Relaxed surfaces of Al4V2O9 (P-3c1)

Miller indices refer to the conventional cell with roughly a = 4.9 Å, c = 13.4 Å. A slab's termination, or an adsorbate's site, needn't be the most stable one. Unless it was free, the lattice is the bulk crystal's, which may come from another functional.

A (0001) slab (16 Al, 36 O and 8 V atoms), relaxed in r2SCAN with the first 22 atoms held:
60
Lattice="4.9095 0 0 0 8.3629 0 0 0 27.3212" pbc="T T F"
Al 2.43 1.323 11.665
Al 4.885 5.504 11.665
O 0.771 1.266 12.544
O 3.225 2.8 12.546
O 0.837 4.124 12.545
O 3.225 5.447 12.544
O 0.771 6.981 12.546
O 3.292 8.305 12.545
Al 4.885 2.743 13.426
Al 2.43 6.924 13.426
V 2.424 4.097 13.895
V 4.879 8.278 13.895
O 4.131 1.491 14.775
O 1.478 2.647 14.764
O 4.239 3.985 14.779
O 1.676 5.672 14.775
O 3.933 6.829 14.764
O 1.784 8.166 14.779
Al 2.461 1.31 15.61
Al 0.006 5.492 15.61
Al 4.903 2.717 16.096
Al 2.448 6.898 16.096
V 2.456 4.11 7.664
V 0.001 8.291 7.665
O 0.825 1.477 8.166
O 3.369 2.666 8.161
O 0.716 4.125 8.154
O 3.28 5.658 8.166
O 0.914 6.847 8.161
O 3.17 8.306 8.154
Al 2.434 1.351 9.06
Al 4.888 5.532 9.06
Al 0.008 2.752 9.342
Al 2.463 6.933 9.342
O 1.793 0.058 10.296
O 3.945 1.43 10.318
O 1.662 2.584 10.308
O 4.248 4.24 10.296
O 1.49 5.611 10.318
O 4.116 6.766 10.308
V 2.422 4.156 11.197
V 4.877 8.337 11.197
O 3.252 2.559 16.949
O 0.797 6.74 16.949
O 3.146 0.018 16.96
O 0.965 1.384 16.955
O 0.691 4.2 16.96
O 3.42 5.565 16.955
V 2.462 4.112 17.98
V 0.007 8.293 17.98
Al 2.463 1.318 18.255
Al 0.009 5.5 18.255
O 4.044 1.27 19.164
O 1.711 2.7 19.167
O 4.075 4.176 19.167
O 1.59 5.452 19.164
O 4.165 6.882 19.167
O 1.62 8.357 19.167
Al 0.017 2.714 19.269
Al 2.472 6.896 19.269

A (01-12) slab (32 Al, 72 O and 16 V atoms), relaxed in r2SCAN:
120
Lattice="4.9095 0 0 0 15.6935 0 0 0 27.367" pbc="T T F"
O 0.863 6.65 7.263
O 1.591 14.497 7.263
O 0.732 1.502 7.378
O 1.602 4.06 7.417
O 1.723 9.349 7.378
O 0.853 11.907 7.417
V 2.264 0.534 7.639
V 0.19 8.381 7.639
Al 0.089 3.213 7.825
Al 2.322 5.72 7.805
Al 2.366 11.06 7.825
Al 0.133 13.567 7.805
O 3.88 4.639 8.198
O 3.355 7.265 8.246
O 3.484 12.486 8.198
O 4.009 15.112 8.246
O 3.442 2.101 8.32
O 3.922 9.948 8.319
Al 4.843 0.904 9.041
Al 2.521 8.751 9.041
Al 2.453 3.509 9.064
V 4.899 6.19 9.054
Al 0.001 11.356 9.064
V 2.465 14.037 9.054
O 1.636 0.196 9.512
O 0.756 2.787 9.495
O 1.763 5.379 9.53
O 0.819 8.042 9.512
O 1.698 10.634 9.495
O 0.691 13.226 9.53
O 4.095 0.974 10.748
O 3.269 8.821 10.748
O 3.13 3.647 10.792
O 4.234 11.494 10.792
O 4.12 6.261 10.88
O 3.244 14.107 10.88
Al 2.447 0.199 11.216
Al 2.474 5.459 11.206
Al 0.007 8.046 11.216
Al 4.89 13.306 11.205
V 0.001 2.815 11.254
V 2.454 10.661 11.254
O 1.591 1.693 11.936
O 1.46 6.866 11.878
O 0.863 9.54 11.936
O 0.995 14.713 11.878
O 0.965 4.331 11.966
O 1.489 12.178 11.966
V 0.002 0.555 12.623
Al 2.448 3.2 12.61
Al 4.902 5.795 12.628
V 2.453 8.402 12.623
Al 0.007 11.046 12.61
Al 2.462 13.642 12.628
O 3.233 4.987 12.918
O 4.131 12.834 12.918
O 4.095 2.42 13.042
O 4.233 7.599 13.011
O 3.269 10.267 13.042
O 3.131 15.445 13.011
O 1.641 3.226 14.325
O 0.814 11.073 14.325
O 0.779 0.659 14.449
O 0.676 5.894 14.356
O 1.676 8.506 14.449
O 1.778 13.741 14.356
V 2.457 5.091 14.744
Al 0.007 7.698 14.739
V 4.908 12.938 14.744
Al 2.448 15.545 14.739
Al 4.903 2.446 14.757
Al 2.461 10.293 14.757
O 3.42 1.315 15.401
O 4.046 3.953 15.431
O 3.944 9.162 15.401
O 3.318 11.8 15.431
O 3.45 6.626 15.489
O 3.914 14.473 15.489
V 2.456 2.831 16.113
V 4.909 10.678 16.113
Al 0.019 0.187 16.161
Al 4.902 5.447 16.151
Al 2.436 8.034 16.161
Al 2.462 13.294 16.151
O 0.789 7.232 16.487
O 1.665 15.079 16.487
O 0.675 1.999 16.575
O 1.64 4.672 16.619
O 1.78 9.846 16.575
O 0.815 12.519 16.619
O 4.218 0.267 17.837
O 3.146 8.113 17.837
O 3.211 2.859 17.872
O 4.091 5.451 17.855
O 4.153 10.706 17.872
O 3.274 13.297 17.855
Al 4.908 2.137 18.303
Al 2.389 4.742 18.326
V 0.011 7.303 18.313
Al 2.456 9.984 18.303
Al 0.067 12.589 18.326
V 2.444 15.149 18.313
O 0.988 3.545 19.047
O 1.467 11.392 19.047
O 1.555 6.228 19.121
O 0.9 14.075 19.121
O 1.425 1.007 19.169
O 1.03 8.854 19.169
Al 2.544 2.433 19.542
Al 4.821 10.28 19.542
Al 2.588 7.772 19.562
Al 4.777 15.619 19.562
V 4.719 5.112 19.728
V 2.645 12.959 19.728
O 4.057 1.586 19.95
O 3.187 4.144 19.989
O 3.308 9.433 19.95
O 4.178 11.991 19.989
O 4.046 6.843 20.104
O 3.318 14.689 20.104

A (01-11) slab (48 Al, 108 O and 24 V atoms), relaxed in r2SCAN:
180
Lattice="9.6974 0 0 -2.5521 13.8797 0 0 0 27.1951" pbc="T T F"
O 1.554 4.057 7.286
O 6.403 4.057 7.286
O 3.872 1.975 7.455
O 8.721 1.975 7.455
Al 0.04 3.369 7.776
Al 4.889 3.369 7.776
V 2.155 5.744 8.146
V 7.004 5.744 8.146
O 0.608 6.722 8.094
O 5.457 6.722 8.094
O -1.138 13.781 8.353
O 3.711 13.781 8.353
Al -0.032 0.85 8.462
Al 4.816 0.85 8.462
O 3.878 4.59 8.526
O 8.727 4.59 8.526
O 1.441 9.183 8.795
O 6.29 9.183 8.795
V 2.444 3.212 8.933
V 7.293 3.212 8.933
Al -0.05 8.253 8.982
Al 4.799 8.253 8.982
O 0.663 2.379 9.228
O 5.512 2.379 9.228
O 3.268 7.071 9.216
O 8.117 7.071 9.216
O 0.608 11.663 9.393
O 5.457 11.663 9.393
Al 2.087 10.659 9.636
Al 6.936 10.659 9.636
Al -0.123 5.793 9.675
Al 4.725 5.793 9.675
O -1.159 9.519 9.76
O 3.689 9.519 9.76
O 3.979 0.373 9.937
O 8.827 0.373 9.937
O 1.538 4.879 9.853
O 6.386 4.879 9.853
V -0.323 13.252 9.858
V 4.526 13.252 9.858
Al 2.277 8.226 10.3
Al 7.125 8.226 10.3
O 0.633 7.38 10.476
O 5.482 7.38 10.476
O -1.825 12.02 10.46
O 3.024 12.02 10.46
O 3.132 2.84 10.754
O 7.98 2.84 10.754
Al -0.097 1.973 10.907
Al 4.751 1.973 10.907
V -0.218 10.81 10.954
V 4.63 10.81 10.954
O 1.332 0.669 11.214
O 6.18 0.669 11.214
O 1.575 9.84 11.213
O 6.424 9.84 11.213
O -0.894 5.335 11.304
O 3.955 5.335 11.304
Al 2.303 4.441 11.529
Al 7.151 4.441 11.529
Al 2.179 13.274 11.586
Al 7.028 13.274 11.586
O 0.547 12.449 11.847
O 5.395 12.449 11.847
O 0.89 3.151 11.887
O 5.738 3.151 11.887
O 2.977 7.858 12.009
O 7.826 7.858 12.009
Al 2.303 1.88 12.308
Al 7.151 1.88 12.308
V -0.173 6.98 12.252
V 4.676 6.98 12.252
O 3.96 1.056 12.385
O 8.809 1.056 12.385
O 1.42 5.714 12.599
O 6.269 5.714 12.599
O -0.966 10.376 12.766
O 3.883 10.376 12.766
Al 2.24 9.508 12.873
Al 7.088 9.508 12.873
V -0.128 4.45 13.041
V 4.72 4.45 13.041
O 2.978 3.561 13.18
O 7.827 3.561 13.18
O -1.859 12.878 13.238
O 2.99 12.878 13.238
O 0.814 8.264 13.313
O 5.662 8.264 13.313
Al -0.22 12.048 13.475
Al 4.629 12.048 13.475
Al 2.272 6.95 13.72
Al 7.121 6.95 13.72
O 1.239 10.734 13.883
O 6.087 10.734 13.883
O 1.626 1.558 14.015
O 6.475 1.558 14.015
O -0.938 6.12 13.957
O 3.911 6.12 13.957
V -0.116 0.668 14.154
V 4.733 0.668 14.154
Al -0.188 9.49 14.322
Al 4.661 9.49 14.322
O 3.018 8.622 14.429
O 7.867 8.622 14.429
O 0.632 13.284 14.597
O 5.481 13.284 14.597
O 0.644 4.062 14.811
O 5.493 4.062 14.811
Al 2.302 3.238 14.887
Al 7.15 3.238 14.887
V 2.225 12.018 14.943
V 7.074 12.018 14.943
O -0.925 11.14 15.186
O 3.924 11.14 15.186
O 3.715 1.967 15.308
O 8.563 1.967 15.308
O 1.506 6.549 15.348
O 6.354 6.549 15.348
Al -0.127 5.724 15.609
Al 4.722 5.724 15.609
Al 2.301 0.677 15.666
Al 7.15 0.677 15.666
O -1.903 13.663 15.891
O 2.946 13.663 15.891
O 3.273 4.45 15.981
O 8.121 4.45 15.981
O 0.477 9.158 15.982
O 5.326 9.158 15.982
V 2.27 8.188 16.241
V 7.119 8.188 16.241
Al -0.147 3.145 16.288
Al 4.702 3.145 16.288
O 1.472 2.278 16.441
O 6.321 2.278 16.441
O -0.972 6.978 16.735
O 3.877 6.978 16.735
O 1.419 11.618 16.719
O 6.267 11.618 16.719
Al -0.224 10.772 16.895
Al 4.624 10.772 16.895
O 3.067 0.24 17.342
O 7.915 0.24 17.342
O 0.626 4.745 17.258
O 5.474 4.745 17.258
V 2.375 5.746 17.337
V 7.224 5.746 17.337
O -1.637 9.479 17.436
O 3.211 9.479 17.436
Al 2.175 13.204 17.52
Al 7.024 13.204 17.52
Al -0.035 8.339 17.559
Al 4.813 8.339 17.559
O 1.444 7.335 17.802
O 6.293 7.335 17.802
O 3.941 2.739 17.967
O 8.79 2.739 17.967
O -1.216 11.927 17.979
O 3.632 11.927 17.979
Al 2.102 10.745 18.213
Al 6.951 10.745 18.213
V 2.16 1.906 18.262
V 7.009 1.906 18.262
O 0.611 9.815 18.4
O 5.46 9.815 18.4
O 0.726 0.528 18.669
O 5.575 0.528 18.669
Al -0.212 4.268 18.733
Al 4.637 4.268 18.733
O 3.19 5.217 18.842
O 8.039 5.217 18.842
V -0.103 13.254 19.049
V 4.745 13.254 19.049
O 1.444 12.276 19.101
O 6.292 12.276 19.101
Al -0.285 1.749 19.419
Al 4.564 1.749 19.419
O 0.732 3.143 19.74
O 5.581 3.143 19.74
O 3.05 1.061 19.909
O 7.899 1.061 19.909

A (11-22) slab (48 Al, 108 O and 24 V atoms), relaxed in r2SCAN:
180
Lattice="8.3629 0 0 -0.0772 14.1122 0 0 0 29.0276" pbc="T T F"
O 6.693 9.981 7.572
O 1.166 7.851 7.838
O 3.779 9.884 7.788
O 1.166 10.542 7.821
V 8.24 9.368 8.039
Al 2.816 8.403 8.113
O 7.923 4.773 8.244
O 2.629 2.788 8.309
O 1.864 5.339 8.278
V 4.022 1.709 8.376
O 5.204 4.77 8.383
O 4.026 7.176 8.413
O 7.097 7.334 8.433
Al 0.374 6.356 8.623
Al 5.604 6.423 8.577
Al 1.058 3.711 8.705
Al 5.351 10.309 8.721
Al 6.659 3.717 8.913
Al 2.616 10.839 8.943
O 8.131 2.467 8.963
O 4.017 0.022 9.143
O 6.813 13.878 9.073
O 5.524 2.321 9.173
O 1.187 14.091 9.323
V 3.34 5.068 9.365
O 4.18 11.583 9.549
V 8.236 12.597 9.466
Al 5.38 13.052 9.712
O 2.594 9.145 9.823
O 6.59 11.447 9.801
O 5.622 9.099 10.012
O 8.176 9.202 9.98
V 8.2 0.971 10.089
O 1.414 11.427 10.163
Al 7.024 7.736 10.315
Al 2.651 0.361 10.394
O 1.602 4.021 10.421
V 4.069 7.89 10.439
O 0.021 6.516 10.493
O 5.618 6.534 10.474
O 6.677 4.039 10.706
O 3.003 6.43 10.749
O 4.183 4.006 10.873
Al 5.486 2.553 11.034
Al 1.303 9.633 11.07
Al 6.847 10.173 11.145
O 3.935 1.545 11.274
Al 2.726 2.999 11.343
O 1.51 1.53 11.357
O 8.21 13.23 11.369
O 6.854 1.392 11.542
O 5.347 13.222 11.519
V 0.034 4.709 11.626
O 2.739 13.174 11.594
Al 5.51 5.112 11.776
V 4.083 11.66 11.823
Al 1.23 12.119 11.94
O 6.888 8.397 12.051
O 0.013 10.638 12.07
O 2.543 10.575 12.213
O 1.542 8.259 12.253
O 4.036 8.22 12.412
O 5.541 10.558 12.372
Al 2.775 6.71 12.538
Al 6.879 13.8 12.497
V -0.018 7.076 12.605
V 4.132 0.099 12.765
O 5.569 3.224 12.834
O 1.369 5.594 12.926
O 6.938 5.604 12.867
O 4.192 5.597 13.012
O 0.094 3.187 13.083
O 2.588 3.188 13.102
Al 1.316 1.698 13.256
Al 5.532 8.778 13.289
Al 6.952 2.167 13.432
Al 2.74 9.205 13.476
O 8.191 0.691 13.588
O 5.708 0.658 13.723
O 1.2 12.365 13.785
O 4.081 12.384 13.752
O 6.916 12.377 13.773
O 2.682 0.589 13.888
V 4.206 3.803 14.046
V 8.263 10.812 14.076
Al 1.344 4.227 14.165
Al 5.458 11.264 14.315
O 2.664 7.461 14.384
O 4.219 9.793 14.414
O 5.693 7.395 14.547
O 6.694 9.729 14.482
O 8.168 7.332 14.615
O 1.362 9.662 14.646
Al 6.93 5.86 14.714
Al 2.682 12.898 14.863
V 4.124 6.313 14.952
V 8.182 13.319 14.982
O 1.421 2.424 15.141
O 2.826 4.76 15.243
O 6.758 2.355 15.305
O 5.471 4.749 15.255
O 8.307 4.741 15.276
O 4.274 2.321 15.441
Al 5.514 0.845 15.596
Al 1.285 7.92 15.553
Al 6.856 8.346 15.739
Al 2.787 1.314 15.772
O 1.436 13.936 15.925
O 3.931 13.937 15.946
O 8.196 11.527 16.016
O 2.656 11.53 16.103
O 5.449 11.52 16.162
O 6.819 13.899 16.194
V 8.334 2.914 16.264
V 4.043 10.048 16.423
Al 5.509 3.325 16.53
Al 1.25 10.414 16.49
O -0.011 8.904 16.617
O 6.847 6.566 16.656
O 1.482 6.549 16.816
O 2.483 8.865 16.776
O 4.012 6.487 16.96
O 5.5 8.726 16.978
Al 2.796 5.005 17.089
V 8.305 5.465 17.206
Al 6.877 12.013 17.252
O 1.286 3.951 17.435
V 3.991 12.415 17.402
O 5.612 1.62 17.486
O 7.041 3.903 17.509
Al 1.377 0.013 17.686
O 2.592 1.482 17.67
O 4.178 3.894 17.658
O 0.167 1.467 17.754
Al 5.541 6.952 17.883
Al 6.979 0.459 17.994
Al 2.722 7.492 17.958
O 8.205 13.118 18.155
O 1.022 10.695 18.279
O 5.711 13.086 18.322
O 4.004 10.61 18.535
Al 1.452 2.65 18.634
V -0.044 9.235 18.59
O 6.769 10.591 18.556
O 2.424 13.104 18.607
Al 5.363 9.389 18.713
V 4.266 2.04 18.939
O 2.613 5.698 18.867
O 4.212 7.924 19.05
O 6.765 8.025 19.016
O 5.798 5.678 19.227
O 1.431 7.98 19.207
Al 7.009 4.072 19.316
O 8.208 5.543 19.478
V 4.152 4.527 19.561
O 2.839 3.033 19.705
V 0.684 12.055 19.663
O 6.942 0.691 19.856
O 0.086 2.991 19.885
O 5.576 3.246 19.955
O 4.335 0.545 20.065
Al 1.408 6.287 20.085
Al 5.729 13.408 20.115
Al 7.036 6.816 20.306
Al 2.967 13.414 20.323
Al 3.651 10.77 20.405
Al 6.782 10.702 20.452
O 5.29 9.79 20.595
O -0.002 9.949 20.616
O 7.183 12.354 20.645
O 1.475 0.227 20.72
V 0.081 1.303 20.653
O 2.16 11.787 20.75
O 4.465 12.351 20.784
Al 1.208 8.722 20.917
V 4.147 7.761 20.99
O 2.857 6.59 21.209
O 0.244 7.24 21.241
O 2.857 9.276 21.192
O 5.691 7.146 21.453
